Relaxed point defects in NaB3 (P4/mbm)

Each is one defect in a periodic cell, named by the atoms that it adds and removes. Nearby atoms may have rearranged, and its site needn't be the most stable one. Unless it was free, the lattice is the bulk crystal's, which may come from another functional.

Si in place of one B atom (B71Na24Si, charge -1), loosely relaxed in r2SCAN:
96
Lattice="6.107 -6.107 4.2459 -6.107 -6.107 -4.2459 6.107 0 -8.4917" pbc="T T T"
Si 0.01 -6.089 -11.774
B 2.375 -8.153 -10.585
B 2.164 -3.777 -10.562
B 1.446 -6.722 -10.507
B 1.131 -5.107 -10.477
B 3.079 -9.194 -9.375
B 0 -6.094 -9.412
B 3.126 -3.01 -9.359
Na 0.844 -8.28 -8.557
Na 5.233 -9.915 -8.465
Na 3.883 -6.95 -8.547
Na 2.226 -5.258 -8.367
Na 5.249 -3.905 -8.427
B 3.032 -9.145 -7.602
B -0.035 -6.112 -7.614
B 6.107 -6.11 -7.596
B 3.043 -3.057 -7.577
B 1.979 -9.872 -6.375
B 4.029 -8.358 -6.376
B 2.241 -8.103 -6.382
B 8.46 -8.088 -6.356
B -0.812 -7.123 -6.358
B 5.328 -7.119 -6.371
B 0.967 -6.877 -6.382
B 7.141 -6.863 -6.361
B -1.044 -5.335 -6.373
B 5.078 -5.349 -6.356
B 0.727 -5.114 -6.365
B 6.886 -5.095 -6.364
B 1.987 -3.876 -6.352
B 8.182 -3.851 -6.365
B 2.204 -2.1 -6.36
B 4.65 -11.588 -6.26
B 3.722 -10.158 -6.336
B 3.764 -4.116 -6.346
B 3.965 -2.319 -6.296
B 4.993 -0.982 -6.228
B 3.01 -9.108 -5.136
B -0.03 -6.117 -5.13
B 6.111 -6.107 -5.135
B 2.983 -3.097 -5.109
Na 2.257 -11.345 -4.337
Na 5.24 -10.03 -4.293
Na 6.96 -8.343 -4.285
Na 9.943 -6.957 -4.271
Na 3.925 -6.943 -4.265
Na 2.181 -5.298 -4.252
Na -3.799 -5.196 -4.27
Na -0.83 -3.912 -4.269
Na 5.24 -3.877 -4.26
Na 0.848 -8.292 -4.228
Na -2.219 -6.984 -4.196
Na 8.302 -5.239 -4.208
Na 0.827 -2.199 -4.241
Na 3.84 -0.88 -4.142
B 3.053 -9.123 -3.364
B 6.11 -6.104 -3.372
B -0.01 -6.111 -3.345
B 3.021 -3.093 -3.345
B 0.832 -11.182 -2.184
B 1.055 -0.77 -2.172
B 3.833 -10.148 -2.138
B 2.067 -9.915 -2.14
B -1.989 -8.431 -2.113
B 4.072 -8.36 -2.138
B 2.285 -8.133 -2.116
B -0.757 -7.125 -2.106
B 5.325 -7.1 -2.135
B 1.022 -6.875 -2.113
B 7.104 -6.893 -2.14
B -0.985 -5.311 -2.104
B 5.09 -5.337 -2.135
B 0.79 -5.112 -2.109
B 6.864 -5.081 -2.142
B 3.825 -4.082 -2.127
B -2.183 -3.991 -2.106
B 2.042 -3.855 -2.1
B 4.052 -2.3 -2.118
B 2.282 -2.065 -2.125
B 3.083 -9.131 -0.893
B 0.003 -6.112 -0.876
B 6.124 -6.095 -0.915
B 3.061 -3.075 -0.882
Na 0.905 -8.309 0.036
Na 3.93 -6.923 -0.015
Na 2.201 -5.266 0.022
Na 5.288 -3.894 -0.045
Na 0.89 -2.27 -0.017
B 6.148 -6.084 0.837
B 3.112 -9.127 0.904
B 3.081 -3.07 0.897
B 4.129 -8.315 2.119
B 5.379 -7.086 2.072
B 5.143 -5.313 2.073
B 3.867 -4.094 2.115
B 6.152 -6.079 3.248

Si in place of one B atom (B71Na24Si, atomic moments summing to 0.3 μB), loosely relaxed in r2SCAN:
96
Lattice="6.107 -6.107 4.2459 -6.107 -6.107 -4.2459 6.107 0 -8.4917" pbc="T T T"
Si -0.003 -6.11 -11.9
B 2.299 -8.165 -10.564
B 2.064 -3.809 -10.566
B 1.079 -6.92 -10.487
B 0.818 -5.026 -10.487
B 3.072 -9.192 -9.369
B 3.092 -3.035 -9.371
B 0 -6.102 -9.33
Na 5.258 -9.886 -8.558
Na 3.903 -6.966 -8.491
Na 5.221 -3.938 -8.463
Na 0.847 -8.347 -8.418
Na 2.238 -5.26 -8.415
B 3.063 -9.161 -7.586
B -0.01 -6.107 -7.574
B 6.11 -6.108 -7.598
B 3.062 -3.047 -7.588
B 2.033 -9.911 -6.36
B 4.072 -8.375 -6.36
B 2.283 -8.121 -6.357
B 8.405 -8.137 -6.361
B 5.34 -7.124 -6.366
B 1.013 -6.867 -6.352
B 7.13 -6.875 -6.363
B -1.03 -5.335 -6.35
B 5.091 -5.338 -6.363
B 0.758 -5.084 -6.354
B 6.881 -5.09 -6.37
B 3.813 -4.076 -6.358
B 2.02 -3.819 -6.357
B 8.147 -3.833 -6.363
B 2.279 -2.033 -6.368
B 3.813 -10.149 -6.312
B -0.775 -7.126 -6.35
B 4.052 -2.296 -6.316
B 5.029 -11.399 -6.242
B 5.296 -1.077 -6.24
B 3.04 -9.121 -5.119
B -0.009 -6.103 -5.116
B 6.11 -6.107 -5.138
B 3.028 -3.07 -5.121
Na 2.222 -11.341 -4.301
Na 6.969 -8.312 -4.26
Na 9.891 -6.955 -4.31
Na -3.762 -5.247 -4.322
Na 5.24 -3.909 -4.265
Na 0.849 -2.213 -4.292
Na 5.261 -9.972 -4.181
Na 0.856 -8.298 -4.228
Na -2.169 -7.003 -4.218
Na 3.901 -6.94 -4.247
Na 2.192 -5.262 -4.237
Na 8.276 -5.218 -4.228
Na -0.844 -3.898 -4.238
Na 3.866 -0.849 -4.182
B 3.053 -9.136 -3.354
B 6.11 -6.102 -3.377
B 3.046 -3.068 -3.357
B -0.004 -6.104 -3.343
B 0.792 -11.18 -2.213
B 1.041 -0.776 -2.212
B 3.822 -10.166 -2.119
B 2.041 -9.918 -2.145
B -2.03 -8.401 -2.111
B 4.074 -8.381 -2.13
B 2.282 -8.132 -2.115
B -0.77 -7.125 -2.107
B 5.341 -7.119 -2.144
B 1.016 -6.873 -2.114
B 7.129 -6.869 -2.146
B -1.017 -5.335 -2.111
B 5.09 -5.335 -2.144
B 0.769 -5.089 -2.111
B 6.875 -5.078 -2.141
B -2.268 -4.065 -2.118
B 3.824 -4.075 -2.131
B 2.037 -3.83 -2.116
B 4.069 -2.289 -2.121
B 2.286 -2.044 -2.145
B 3.053 -9.149 -0.89
B 0 -6.106 -0.878
B 6.113 -6.101 -0.928
B 3.054 -3.055 -0.89
Na 0.858 -2.331 -0.069
Na 0.894 -8.276 0.02
Na 3.909 -6.951 -0.042
Na 2.21 -5.263 0.003
Na 5.266 -3.883 -0.05
B 6.122 -6.102 0.808
B 3.055 -9.161 0.895
B 3.051 -3.051 0.896
B 5.342 -7.129 2.035
B 5.092 -5.327 2.034
B 4.089 -8.384 2.099
B 3.83 -4.082 2.101
B 6.123 -6.101 3.179

Si in place of one B atom (B71Na24Si, charge +1), loosely relaxed in r2SCAN:
96
Lattice="6.107 -6.107 4.2459 -6.107 -6.107 -4.2459 6.107 0 -8.4917" pbc="T T T"
B -0.053 -6.179 -11.9
B 2.237 -8.202 -10.616
B 0.957 -6.995 -10.613
Si 0.81 -4.987 -10.607
B 2.195 -3.678 -10.619
B 3.033 -9.179 -9.382
B 3.131 -2.991 -9.368
B -0.064 -6.186 -9.32
Na 5.212 -9.999 -8.541
Na 3.952 -7.024 -8.5
Na 0.825 -8.369 -8.437
Na 2.308 -5.32 -8.356
Na 5.275 -3.923 -8.445
B 3.036 -9.166 -7.602
B -0.036 -6.139 -7.579
B 6.107 -6.12 -7.603
B 3.066 -3.04 -7.602
B 4.959 -11.494 -6.364
B 3.771 -10.186 -6.364
B 2.012 -9.921 -6.365
B 4.059 -8.403 -6.368
B 2.268 -8.148 -6.365
B 8.464 -8.063 -6.368
B 5.345 -7.142 -6.366
B 0.999 -6.884 -6.359
B 7.133 -6.868 -6.367
B -1.027 -5.335 -6.354
B 5.091 -5.349 -6.368
B 0.758 -5.102 -6.373
B 6.872 -5.106 -6.371
B 3.819 -4.071 -6.368
B 8.14 -3.86 -6.371
B 2.029 -3.824 -6.375
B 4.044 -2.285 -6.359
B 2.269 -2.044 -6.369
B 5.285 -1.029 -6.363
B -0.792 -7.129 -6.344
B 3.039 -9.156 -5.13
B -0.01 -6.109 -5.124
B 6.105 -6.117 -5.133
B 3.041 -3.06 -5.131
Na -3.783 -5.285 -4.373
Na 2.194 -11.336 -4.254
Na 6.967 -8.308 -4.253
Na 9.971 -6.917 -4.266
Na -0.803 -3.893 -4.281
Na 5.227 -3.931 -4.256
Na 5.214 -10.004 -4.187
Na 0.846 -8.311 -4.233
Na -2.174 -7.017 -4.229
Na 3.902 -6.951 -4.247
Na 2.203 -5.262 -4.248
Na 8.276 -5.245 -4.233
Na 0.855 -2.181 -4.238
Na 3.834 -0.867 -4.203
B 3.047 -9.148 -3.353
B -0.004 -6.105 -3.354
B 6.109 -6.106 -3.361
B 3.044 -3.068 -3.355
B 0.786 -11.181 -2.116
B 3.82 -10.159 -2.116
B 2.043 -9.909 -2.109
B -2.075 -8.385 -2.124
B 4.072 -8.371 -2.134
B 2.279 -8.134 -2.12
B -0.793 -7.107 -2.121
B 5.336 -7.111 -2.127
B 1.006 -6.878 -2.122
B 7.119 -6.877 -2.128
B -0.996 -5.31 -2.121
B 5.094 -5.334 -2.125
B 0.777 -5.099 -2.122
B 6.873 -5.086 -2.131
B 3.825 -4.074 -2.124
B -2.195 -4 -2.127
B 2.037 -3.837 -2.12
B 4.061 -2.296 -2.114
B 2.285 -2.046 -2.123
B 1.033 -0.756 -2.133
B 3.08 -9.124 -0.89
B -0.002 -6.109 -0.887
B 6.121 -6.093 -0.895
B 3.045 -3.07 -0.888
Na 0.843 -2.243 -0.065
Na 0.881 -8.303 0.006
Na 3.934 -6.898 -0.031
Na 2.2 -5.269 -0.004
Na 5.259 -3.898 -0.013
B 3.132 -9.089 0.87
B 6.129 -6.083 0.879
B 3.037 -3.073 0.885
B 4.137 -8.324 2.111
B 5.367 -7.092 2.1
B 5.11 -5.319 2.112
B 3.82 -4.074 2.114
B 6.105 -6.115 3.339

In in place of one Na atom (B72InNa23, charge +2), loosely relaxed in r2SCAN:
96
Lattice="6.107 -6.107 4.2459 -6.107 -6.107 -4.2459 6.107 0 -8.4917" pbc="T T T"
B 0.002 -6.113 -11.848
B 2.263 -8.15 -10.62
B 1.011 -6.882 -10.615
B 0.774 -5.086 -10.611
B 2.071 -3.85 -10.592
B 3.041 -9.16 -9.382
B -0.007 -6.096 -9.374
B 3.075 -3.063 -9.373
Na 5.102 -10.154 -8.484
Na 0.839 -8.296 -8.485
Na 3.913 -6.985 -8.499
Na 2.209 -5.282 -8.487
Na 5.297 -3.864 -8.494
B 3.03 -9.155 -7.591
B -0.014 -6.092 -7.602
B 6.124 -6.095 -7.619
B 3.077 -3.068 -7.609
B 5.085 -11.432 -6.355
B 2.017 -9.938 -6.361
B 4.032 -8.381 -6.354
B 8.425 -8.151 -6.354
B 2.247 -8.141 -6.358
B -0.785 -7.107 -6.371
B 5.307 -7.14 -6.367
B 0.998 -6.872 -6.364
B 7.146 -6.897 -6.369
B -1.022 -5.314 -6.359
B 5.102 -5.346 -6.398
B 0.78 -5.083 -6.371
B 6.902 -5.106 -6.391
B 3.851 -4.083 -6.384
B 2.056 -3.842 -6.375
B 8.147 -3.838 -6.38
B 4.089 -2.284 -6.374
B 2.296 -2.055 -6.378
B 5.328 -1.01 -6.369
B 3.81 -10.166 -6.346
B 3.019 -9.149 -5.119
B -0.008 -6.093 -5.135
B 6.124 -6.147 -5.146
B 3.073 -3.071 -5.142
Na 2.211 -11.377 -4.257
Na 0.804 -8.31 -4.261
Na -2.226 -6.95 -4.266
Na 2.208 -5.257 -4.258
Na 0.89 -2.198 -4.258
Na 5.23 -10.006 -4.241
Na 6.97 -8.359 -4.231
Na 10.02 -6.967 -4.242
Na 3.894 -6.947 -4.238
Na 8.314 -5.259 -4.24
Na -3.933 -5.249 -4.237
Na -0.811 -3.872 -4.241
Na 5.274 -3.91 -4.249
Na 3.904 -0.86 -4.246
B -0.002 -6.099 -3.37
B 6.12 -6.132 -3.373
B 3.07 -3.064 -3.37
B 3.018 -9.148 -3.347
B 0.782 -11.218 -2.131
B 3.825 -10.166 -2.1
B 2.035 -9.956 -2.124
B -2.051 -8.382 -2.129
B 4.067 -8.373 -2.114
B 2.279 -8.125 -2.123
B -0.799 -7.099 -2.149
B 5.334 -7.135 -2.13
B 1.013 -6.858 -2.141
B 7.135 -6.905 -2.137
B -1.006 -5.322 -2.126
B 5.101 -5.347 -2.141
B 0.79 -5.083 -2.137
B 6.887 -5.111 -2.133
B -2.259 -4.067 -2.122
B 3.845 -4.071 -2.134
B 2.057 -3.826 -2.136
B 4.077 -2.278 -2.131
B 2.294 -2.046 -2.138
B 1.028 -0.783 -2.136
B 3.076 -9.147 -0.878
B 0.01 -6.087 -0.904
B 6.123 -6.124 -0.903
B 3.065 -3.054 -0.9
In 0.928 -8.256 -0.003
Na 3.954 -6.926 0.019
Na 2.243 -5.22 -0.032
Na 5.254 -3.923 -0.017
Na 0.885 -2.182 -0.021
B 3.083 -9.156 0.9
B 6.123 -6.117 0.874
B 3.055 -3.05 0.878
B 4.092 -8.381 2.129
B 5.352 -7.126 2.116
B 5.105 -5.339 2.105
B 3.829 -4.069 2.11
B 6.114 -6.117 3.349

In in place of one Na atom (B72InNa23), loosely relaxed in r2SCAN:
96
Lattice="6.107 -6.107 4.2459 -6.107 -6.107 -4.2459 6.107 0 -8.4917" pbc="T T T"
B 0.009 -6.133 -11.834
B 2.272 -8.157 -10.623
B 1.012 -6.904 -10.605
B 0.79 -5.119 -10.592
B 2.074 -3.855 -10.579
B 3.045 -9.16 -9.395
B 0.009 -6.128 -9.365
B 3.073 -3.059 -9.369
Na 4.922 -10.362 -8.493
Na 0.856 -8.311 -8.479
Na 3.981 -7.039 -8.497
Na 2.249 -5.306 -8.474
Na 5.274 -3.897 -8.484
B 3.043 -9.157 -7.589
B 0.009 -6.113 -7.596
B 6.127 -6.096 -7.596
B 3.066 -3.063 -7.601
B 2.038 -9.935 -6.353
B 4.058 -8.379 -6.354
B 2.271 -8.15 -6.352
B 8.401 -8.154 -6.357
B -0.774 -7.114 -6.361
B 1.009 -6.886 -6.357
B 7.127 -6.876 -6.36
B -0.997 -5.325 -6.369
B 5.107 -5.323 -6.367
B 0.788 -5.101 -6.372
B 6.892 -5.087 -6.365
B 3.84 -4.064 -6.367
B 2.052 -3.837 -6.37
B 8.15 -3.829 -6.382
B 4.069 -2.283 -6.362
B 2.285 -2.051 -6.373
B 5.336 -1.027 -6.352
B 5.109 -11.452 -6.34
B 3.827 -10.165 -6.34
B 5.322 -7.096 -6.339
B 3.049 -9.155 -5.122
B 0.003 -6.1 -5.133
B 6.117 -6.096 -5.127
B 3.062 -3.06 -5.135
Na 2.213 -11.37 -4.256
Na 5.27 -10.012 -4.251
Na -2.244 -6.917 -4.26
Na 2.211 -5.26 -4.254
Na -0.839 -3.893 -4.251
Na 0.868 -2.209 -4.261
Na 0.843 -8.314 -4.236
Na 6.958 -8.317 -4.241
Na 3.903 -6.952 -4.237
Na 10.02 -6.994 -4.238
Na 8.286 -5.255 -4.237
Na -3.983 -5.192 -4.244
Na 5.265 -3.895 -4.248
Na 3.909 -0.854 -4.237
B 3.069 -9.154 -3.361
B 0.011 -6.092 -3.366
B 6.116 -6.103 -3.357
B 3.068 -3.059 -3.364
B -0.786 -7.092 -2.157
B 0.793 -11.222 -2.143
B 3.851 -10.165 -2.125
B 2.075 -9.955 -2.15
B -2.049 -8.378 -2.147
B 4.084 -8.38 -2.131
B 2.295 -8.147 -2.125
B 5.341 -7.117 -2.129
B 1.021 -6.872 -2.131
B 7.126 -6.885 -2.132
B -0.993 -5.315 -2.123
B 5.107 -5.332 -2.123
B 0.793 -5.085 -2.135
B 6.89 -5.098 -2.116
B -2.255 -4.06 -2.121
B 3.843 -4.064 -2.126
B 2.058 -3.832 -2.132
B 4.072 -2.278 -2.124
B 2.287 -2.052 -2.136
B 1.022 -0.793 -2.14
B 3.073 -9.149 -0.893
B 0.02 -6.094 -0.897
B 6.116 -6.116 -0.894
B 3.058 -3.054 -0.897
In 0.629 -8.539 0.002
Na 3.913 -6.951 0.002
Na 2.216 -5.253 -0.007
Na 5.263 -3.902 -0.009
Na 0.866 -2.204 -0.015
B 3.072 -9.154 0.899
B 6.12 -6.127 0.873
B 3.047 -3.051 0.872
B 4.082 -8.387 2.129
B 5.345 -7.133 2.111
B 5.114 -5.344 2.093
B 3.832 -4.059 2.092
B 6.12 -6.132 3.342

In in place of one Na atom (B72InNa23, charge +1, atomic moments summing to 0.6 μB), loosely relaxed in r2SCAN:
96
Lattice="6.107 -6.107 4.2459 -6.107 -6.107 -4.2459 6.107 0 -8.4917" pbc="T T T"
B 0.002 -6.124 -11.84
B 2.269 -8.159 -10.616
B 1.008 -6.898 -10.606
B 0.779 -5.116 -10.602
B 2.061 -3.862 -10.59
B 3.045 -9.165 -9.383
B -0.002 -6.121 -9.368
B 3.059 -3.063 -9.376
Na 5.079 -10.195 -8.484
Na 0.848 -8.314 -8.48
Na 3.921 -6.999 -8.486
Na 2.212 -5.29 -8.478
Na 5.278 -3.881 -8.487
B 3.042 -9.162 -7.591
B -0.005 -6.111 -7.596
B 6.121 -6.1 -7.603
B 3.062 -3.068 -7.606
B 5.098 -11.449 -6.351
B 2.036 -9.941 -6.36
B 4.051 -8.386 -6.356
B 2.265 -8.152 -6.356
B 8.404 -8.157 -6.359
B -0.781 -7.12 -6.364
B 1.002 -6.887 -6.36
B 7.131 -6.883 -6.363
B -1.011 -5.331 -6.359
B 5.104 -5.337 -6.378
B 0.778 -5.103 -6.367
B 6.897 -5.101 -6.372
B 3.839 -4.075 -6.378
B 2.049 -3.842 -6.372
B 8.153 -3.836 -6.375
B 4.07 -2.288 -6.37
B 2.286 -2.058 -6.376
B 5.332 -1.023 -6.361
B 3.823 -10.171 -6.348
B 5.311 -7.114 -6.348
B 3.04 -9.159 -5.123
B -0.004 -6.11 -5.13
B 6.118 -6.12 -5.134
B 3.063 -3.069 -5.14
Na 2.213 -11.378 -4.259
Na 0.829 -8.326 -4.251
Na -2.226 -6.95 -4.261
Na 2.209 -5.26 -4.257
Na 5.267 -3.901 -4.25
Na 0.877 -2.204 -4.263
Na 5.253 -10.022 -4.247
Na 6.953 -8.336 -4.233
Na 3.898 -6.951 -4.237
Na 10.02 -6.975 -4.235
Na 8.309 -5.259 -4.238
Na -3.946 -5.245 -4.24
Na -0.824 -3.893 -4.249
Na 3.908 -0.865 -4.243
B 3.046 -9.159 -3.355
B 0.002 -6.111 -3.361
B 6.117 -6.119 -3.364
B 3.064 -3.066 -3.365
B 0.783 -11.223 -2.131
B 3.834 -10.172 -2.114
B 2.056 -9.965 -2.14
B -2.054 -8.386 -2.13
B 4.071 -8.382 -2.124
B 2.287 -8.147 -2.125
B -0.8 -7.106 -2.143
B 5.337 -7.124 -2.129
B 1.014 -6.875 -2.131
B 7.127 -6.895 -2.134
B -1.004 -5.328 -2.119
B 5.104 -5.341 -2.131
B 0.789 -5.095 -2.128
B 6.888 -5.106 -2.125
B -2.266 -4.069 -2.125
B 3.838 -4.072 -2.129
B 2.053 -3.837 -2.131
B 4.067 -2.285 -2.127
B 2.282 -2.056 -2.134
B 1.018 -0.792 -2.133
B 3.071 -9.156 -0.888
B 0.008 -6.093 -0.893
B 6.119 -6.119 -0.898
B 3.057 -3.058 -0.896
In 0.855 -8.316 0.002
Na 3.946 -6.939 -0.002
Na 2.231 -5.225 -0.005
Na 5.253 -3.918 -0.013
Na 0.87 -2.195 -0.008
B 3.076 -9.164 0.895
B 6.119 -6.121 0.878
B 3.051 -3.053 0.881
B 4.077 -8.386 2.124
B 5.341 -7.128 2.116
B 5.106 -5.342 2.106
B 3.832 -4.065 2.109
B 6.112 -6.126 3.35

Sn in place of one B atom (B71Na24Sn, charge +1), loosely relaxed in r2SCAN:
96
Lattice="6.107 -6.107 4.2459 -6.107 -6.107 -4.2459 6.107 0 -8.4917" pbc="T T T"
B -0.1 -6.251 -11.913
B 2.2 -8.204 -10.624
B 0.894 -7.02 -10.614
Sn 0.696 -4.692 -10.586
B 2.371 -3.552 -10.633
B 3.007 -9.18 -9.389
B 3.234 -2.934 -9.36
B -0.13 -6.275 -9.3
Na 5.18 -9.969 -8.603
Na 3.963 -7.044 -8.49
Na 0.813 -8.388 -8.433
Na 2.303 -5.359 -8.354
Na 5.317 -3.937 -8.397
B 3.021 -9.17 -7.602
B -0.08 -6.19 -7.572
B 6.114 -6.145 -7.6
B 3.08 -3.055 -7.606
B 4.779 -11.603 -6.366
B 3.69 -10.225 -6.364
B 1.967 -9.899 -6.367
B 4.051 -8.431 -6.366
B 2.25 -8.149 -6.364
B 8.58 -7.979 -6.367
B 5.37 -7.182 -6.364
B 0.982 -6.897 -6.355
B 7.17 -6.86 -6.365
B 5.087 -5.387 -6.365
B 0.731 -5.131 -6.385
B 6.862 -5.116 -6.371
B 3.797 -4.116 -6.368
B 2.006 -3.854 -6.396
B 8.117 -3.864 -6.377
B 2.26 -2.074 -6.37
B 5.218 -1.077 -6.362
B -0.811 -7.159 -6.326
B -1.047 -5.36 -6.344
B 4.025 -2.335 -6.344
B 3.026 -9.159 -5.128
B -0.026 -6.135 -5.119
B 6.114 -6.134 -5.133
B 3.012 -3.101 -5.133
Na -3.754 -5.252 -4.35
Na 2.21 -11.311 -4.251
Na 7.013 -8.301 -4.265
Na 3.922 -6.957 -4.261
Na 9.942 -6.882 -4.285
Na 2.184 -5.3 -4.257
Na -0.745 -3.904 -4.308
Na 5.214 -3.94 -4.261
Na 0.846 -8.316 -4.218
Na -2.199 -7.027 -4.235
Na 8.26 -5.231 -4.232
Na 0.844 -2.151 -4.23
Na 3.779 -0.897 -4.178
Na 5.18 -9.997 -4.117
B 6.119 -6.109 -3.363
B 3.025 -3.097 -3.357
B 3.049 -9.137 -3.345
B -0.006 -6.12 -3.35
B 0.812 -11.147 -2.096
B 3.822 -10.154 -2.102
B 2.061 -9.885 -2.083
B -2.106 -8.379 -2.128
B 4.091 -8.361 -2.145
B 2.293 -8.122 -2.115
B -0.808 -7.107 -2.121
B 5.353 -7.112 -2.13
B 1.008 -6.887 -2.117
B 7.129 -6.877 -2.13
B -0.971 -5.299 -2.116
B 5.09 -5.349 -2.128
B 0.784 -5.118 -2.118
B 6.86 -5.074 -2.14
B 3.816 -4.092 -2.125
B -2.09 -3.944 -2.126
B 2.027 -3.855 -2.12
B 4.052 -2.322 -2.11
B 2.289 -2.053 -2.131
B 1.07 -0.719 -2.136
B 3.13 -9.089 -0.888
B -0.002 -6.129 -0.883
B 6.141 -6.076 -0.899
B 3.025 -3.088 -0.892
Na 0.836 -2.23 -0.113
Na 0.94 -8.314 0.017
Na 3.968 -6.85 -0.037
Na 2.186 -5.289 -0.002
Na 5.24 -3.875 -0.031
B 3.247 -9.014 0.855
B 6.165 -6.04 0.875
B 3.015 -3.079 0.878
B 4.244 -8.271 2.106
B 5.427 -7.054 2.079
B 5.133 -5.296 2.102
B 3.803 -4.072 2.103
B 6.112 -6.104 3.336

Sn in place of one B atom (B71Na24Sn, charge -1), loosely relaxed in r2SCAN:
96
Lattice="6.107 -6.107 4.2459 -6.107 -6.107 -4.2459 6.107 0 -8.4917" pbc="T T T"
B -0.044 -6.155 -11.868
B 2.19 -8.196 -10.641
B 0.881 -7.001 -10.631
B 2.432 -3.702 -10.624
B 2.994 -9.181 -9.405
B -0.081 -6.175 -9.369
B 3.25 -2.956 -9.37
Na 5.133 -9.964 -8.661
Na 2.191 -5.273 -8.566
Na 0.825 -8.322 -8.498
Na 3.904 -6.99 -8.465
Na 5.337 -3.93 -8.386
B 3.006 -9.183 -7.608
B -0.067 -6.166 -7.602
B 6.111 -6.161 -7.599
B 3.095 -3.068 -7.611
B 4.734 -11.7 -6.366
B 3.64 -10.277 -6.373
B 1.922 -9.915 -6.376
B 4.033 -8.443 -6.376
B 2.197 -8.187 -6.373
B 8.597 -8.048 -6.365
B -0.814 -7.161 -6.352
B 5.338 -7.176 -6.374
B 0.965 -6.923 -6.37
B 7.171 -6.878 -6.366
B 5.102 -5.366 -6.366
B 0.743 -5.149 -6.396
B 6.866 -5.113 -6.374
B 3.792 -4.132 -6.373
B 2.006 -3.886 -6.409
B 8.121 -3.864 -6.388
B 4.029 -2.348 -6.352
B 2.234 -2.114 -6.377
B 5.237 -1.113 -6.374
Sn 6.507 -10.355 -6.341
B -1.043 -5.375 -6.342
B 3.012 -9.184 -5.138
B 6.107 -6.154 -5.142
B -0.016 -6.149 -5.129
B 3.021 -3.108 -5.142
Na 2.222 -11.359 -4.263
Na 7.031 -8.304 -4.27
Na -2.24 -6.975 -4.263
Na 3.925 -7.008 -4.277
Na 10.011 -6.912 -4.272
Na 2.2 -5.314 -4.269
Na -0.745 -3.925 -4.314
Na 5.24 -3.93 -4.266
Na 0.844 -8.324 -4.221
Na 8.281 -5.264 -4.237
Na -3.883 -5.218 -4.173
Na 0.845 -2.166 -4.225
Na 3.839 -0.912 -4.217
Na 5.158 -10.009 -4.055
B 0.008 -6.14 -3.354
B 6.105 -6.129 -3.37
B 3.027 -3.1 -3.367
B 3.035 -9.163 -3.339
B 0.827 -11.157 -2.099
B 3.819 -10.179 -2.088
B 2.063 -9.917 -2.071
B -2.102 -8.372 -2.137
B 4.081 -8.385 -2.143
B 2.288 -8.156 -2.103
B -0.802 -7.118 -2.125
B 5.333 -7.134 -2.133
B 1.018 -6.914 -2.112
B 7.105 -6.913 -2.136
B 5.078 -5.367 -2.137
B -0.924 -5.293 -2.118
B 0.819 -5.147 -2.123
B 6.846 -5.099 -2.147
B 3.821 -4.091 -2.131
B -2.009 -3.938 -2.125
B 2.036 -3.868 -2.128
B 4.054 -2.322 -2.124
B 2.28 -2.064 -2.139
B 1.07 -0.722 -2.138
B 3.133 -9.12 -0.874
B 0.005 -6.142 -0.884
B 6.13 -6.096 -0.904
B 3.026 -3.085 -0.9
Na 0.834 -2.178 -0.071
Na 0.941 -8.316 0.022
Na 3.965 -6.88 -0.017
Na 2.189 -5.282 0.008
Na 5.248 -3.879 -0.049
B 3.257 -9.042 0.875
B 6.169 -6.048 0.871
B 3.013 -3.071 0.866
B 4.281 -8.285 2.111
B 5.431 -7.048 2.095
B 5.148 -5.286 2.085
B 3.822 -4.057 2.078
B 6.122 -6.077 3.348
